Relaxed structures: Al0.0625Ga0.9375As/GaAs0.75P0.25 on In0.125Ga0.875P(110)

Each layer is strained to the substrate's lattice, and an alloy is one quasirandom cell.

Bulk Al0.0625Ga0.9375As, strained in its (110) plane (Al0.0625Ga0.9375As), relaxed in r2SCAN+rVV10:
{"group": "Pmm2", "cell": {"a": 7.765, "b": 8.133, "c": 10.982}, "sites": [["Al", "1b", 0, 0.5, 0.9979], ["As", "2e", 0.25, 0, 0.1268], ["As", "2e", 0.2501, 0, 0.6266], ["As", "2f", 0.2496, 0.5, 0.1268], ["As", "2f", 0.25, 0.5, 0.6268], ["As", "2g", 0, 0.2498, 0.877], ["As", "2g", 0, 0.25, 0.3768], ["As", "2h", 0.5, 0.2499, 0.3769], ["As", "2h", 0.5, 0.25, 0.8768], ["Ga", "1a", 0, 0, 0.4981], ["Ga", "1a", 0, 0, 0.9981], ["Ga", "1b", 0, 0.5, 0.4982], ["Ga", "1c", 0.5, 0, 0.4982], ["Ga", "1c", 0.5, 0, 0.9982], ["Ga", "1d", 0.5, 0.5, 0.4982], ["Ga", "1d", 0.5, 0.5, 0.9986], ["Ga", "4i", 0.25, 0.2497, 0.7481], ["Ga", "4i", 0.2502, 0.25, 0.2483]]}

Bulk GaAs0.75P0.25, strained in its (110) plane (12 As, 16 Ga and 4 P atoms), relaxed in r2SCAN+rVV10:
32
Lattice="7.7655 0 0 0 10.982 0 0 0 7.9993" pbc="T T T"
Ga 3.891 0.049 0.946
Ga 7.761 5.53 0.945
Ga 7.759 0.009 0.991
As 1.948 4.12 0.977
As 5.818 4.113 0.981
Ga 3.887 5.539 0.951
As 1.952 9.585 0.977
As 5.815 9.583 0.976
As 3.891 1.37 3.006
As 7.757 1.373 3.006
Ga 1.943 2.782 3
Ga 5.821 2.817 3.048
As 3.89 6.833 3.007
As 7.758 6.837 3.008
Ga 1.95 8.248 3.007
Ga 5.815 8.259 3
Ga 0.001 0.001 5.009
As 1.946 4.119 5.021
P 5.817 4.12 5.024
Ga 3.924 5.499 5.047
As 1.951 9.585 5.022
As 5.814 9.586 5.022
Ga 3.883 0.041 5.052
Ga 7.722 5.491 5.054
P 3.892 1.376 6.992
As 7.758 1.373 6.993
Ga 1.985 2.724 6.997
Ga 5.783 2.76 6.957
P 3.89 6.842 6.99
P 7.758 6.843 6.991
Ga 1.941 8.165 6.991
Ga 5.824 8.175 6.998

A superlattice of the two layers (2 Al, 56 As, 62 Ga and 8 P atoms), relaxed in r2SCAN:
128
Lattice="7.7655 0 0 0 10.982 0 0 0 32.2655" pbc="T T T"
Ga 3.887 0.026 0.96
As 1.949 4.112 1.01
As 5.816 4.11 0.988
Ga 3.884 5.537 0.983
Ga 7.763 5.521 0.968
As 1.948 9.572 0.989
As 5.82 9.572 1.008
Al 7.763 10.98 1.015
As 0.001 1.349 3.035
As 3.882 1.348 3.012
Ga 1.943 2.77 3.037
Ga 5.823 2.767 3.022
As 0.001 6.845 3.017
As 3.882 6.845 3.035
Ga 1.946 8.262 3.037
Ga 5.82 8.256 3.046
Ga 0 0.025 5.071
Ga 3.883 0.022 5.056
As 1.941 4.098 5.069
As 5.824 4.097 5.059
Ga 0 5.511 5.055
Ga 3.883 5.507 5.062
As 1.94 9.593 5.07
As 5.825 9.593 5.073
As 0 1.353 7.102
As 3.883 1.353 7.093
Ga 1.941 2.765 7.099
Ga 5.824 2.767 7.094
As 0 6.843 7.092
As 3.883 6.841 7.094
Ga 1.943 8.254 7.099
Ga 5.822 8.254 7.1
Al 0 0.024 9.133
Ga 3.883 0.017 9.129
As 1.941 4.1 9.131
As 5.824 4.099 9.131
Ga 0 5.512 9.128
Ga 3.883 5.511 9.13
As 1.938 9.59 9.131
As 5.827 9.591 9.131
As 0 1.355 11.165
As 3.883 1.356 11.162
Ga 1.941 2.769 11.165
Ga 5.824 2.77 11.169
As 0 6.846 11.161
As 3.883 6.844 11.164
Ga 1.943 8.256 11.164
Ga 5.822 8.256 11.162
Ga 0 0.024 13.196
Ga 3.883 0.023 13.195
As 1.941 4.104 13.194
As 5.824 4.103 13.205
Ga 0 5.516 13.196
Ga 3.882 5.514 13.197
As 1.941 9.594 13.195
As 5.824 9.595 13.191
As 0.001 1.356 15.224
As 3.881 1.36 15.228
Ga 1.939 2.772 15.225
Ga 5.827 2.769 15.241
As 0.001 6.855 15.228
As 3.881 6.856 15.225
Ga 1.941 8.273 15.235
Ga 5.824 8.266 15.224
Ga 3.888 0.039 17.27
Ga 7.761 0.035 17.262
As 1.94 4.107 17.251
As 5.826 4.102 17.276
Ga 3.886 5.513 17.251
Ga 7.763 5.519 17.261
As 1.942 9.604 17.272
As 5.824 9.6 17.252
As 3.893 1.375 19.311
As 7.755 1.378 19.289
Ga 1.943 2.777 19.282
Ga 5.821 2.817 19.346
As 3.891 6.83 19.29
As 7.758 6.836 19.307
Ga 1.947 8.24 19.286
Ga 5.819 8.256 19.27
Ga 3.882 0.038 21.346
As 1.947 4.121 21.302
P 5.816 4.125 21.316
Ga 3.924 5.504 21.336
Ga 7.723 5.493 21.35
As 1.953 9.581 21.302
As 5.813 9.583 21.298
Ga 0.001 10.977 21.285
Ga 5.784 2.758 23.241
P 3.891 1.376 23.283
As 7.758 1.369 23.273
Ga 1.983 2.724 23.281
P 3.889 6.845 23.279
P 7.759 6.845 23.283
Ga 1.941 8.168 23.278
Ga 5.824 8.178 23.281
Ga 3.892 0.049 25.234
Ga 3.888 5.537 25.236
Ga 7.761 5.529 25.234
Ga 7.759 0.008 25.275
As 1.947 4.118 25.263
As 5.818 4.111 25.265
As 1.952 9.586 25.264
As 5.815 9.583 25.263
As 3.891 1.366 27.294
As 7.757 1.37 27.292
Ga 1.945 2.778 27.287
Ga 5.82 2.813 27.33
As 3.889 6.831 27.294
As 7.758 6.836 27.295
Ga 1.95 8.246 27.292
Ga 5.815 8.257 27.288
Ga 3.882 0.038 29.341
As 1.947 4.115 29.311
P 5.816 4.118 29.302
Ga 3.924 5.496 29.334
Ga 7.722 5.488 29.34
As 1.952 9.579 29.311
As 5.814 9.582 29.314
Ga 0.001 10.979 29.295
Ga 5.78 2.758 31.229
P 3.893 1.37 31.28
As 7.755 1.368 31.286
Ga 1.986 2.717 31.287
P 3.891 6.831 31.28
P 7.757 6.832 31.279
Ga 1.943 8.148 31.275
Ga 5.822 8.165 31.29
